Relaxed crystal structures

BaSn(AsO4)2 (C2/m), relaxed in r2SCAN:
{"group": "C2/m", "cell": {"a": 8.316, "b": 5.51, "c": 7.994, "beta": 94.67}, "sites": [["Ba", "2a", 0, 0, 0], ["Sn", "2c", 0, 0, 0.5], ["As", "4i", 0.3735, 0, 0.7067], ["O", "4i", 0.2425, 0, 0.5352], ["O", "4i", 0.3092, 0, 0.8977], ["O", "8j", 0.0078, 0.249, 0.3077]]}

Ca3Bi2O (Cmcm), relaxed in r2SCAN:
{"group": "Cmcm", "cell": {"a": 3.715, "b": 24.449, "c": 7.068}, "sites": [["Ca", "4c", 0, 0.2031, 0.25], ["Ca", "8f", 0, 0.4036, 0.5048], ["Bi", "4c", 0, 0.0016, 0.25], ["Bi", "4c", 0, 0.8181, 0.25], ["O", "4c", 0, 0.6498, 0.25]]}

Ca3Bi2O (Pbam), relaxed in r2SCAN:
{"group": "Pbam", "cell": {"a": 11.541, "b": 12.282, "c": 4.555}, "sites": [["Ca", "4g", 0.2559, 0.2339, 0], ["Ca", "4h", 0.0404, 0.1663, 0.5], ["Ca", "4h", 0.3249, 0.0327, 0.5], ["Bi", "4g", 0.1257, 0.9663, 0], ["Bi", "4g", 0.5125, 0.1268, 0], ["O", "4h", 0.2289, 0.1882, 0.5]]}

BaSr3Bi2O (I4mm), relaxed in r2SCAN:
{"group": "I4mm", "cell": {"a": 5.067, "c": 18.119}, "sites": [["Ba", "2a", 0, 0, 0], ["Sr", "2a", 0, 0, 0.3343], ["Sr", "4b", 0, 0.5, 0.1778], ["Bi", "2a", 0, 0, 0.5403], ["Bi", "2a", 0, 0, 0.8099], ["O", "2a", 0, 0, 0.1932]]}

Mg2Ge3O8 (R-3m), relaxed in r2SCAN:
{"group": "R-3m", "cell": {"a": 5.776, "c": 14.451}, "sites": [["Mg", "6c", 0, 0, 0.3835], ["Ge", "9d", 0.5, 0, 0.5], ["O", "6c", 0, 0, 0.2439], ["O", "18h", 0.1531, 0.8469, 0.1005]]}
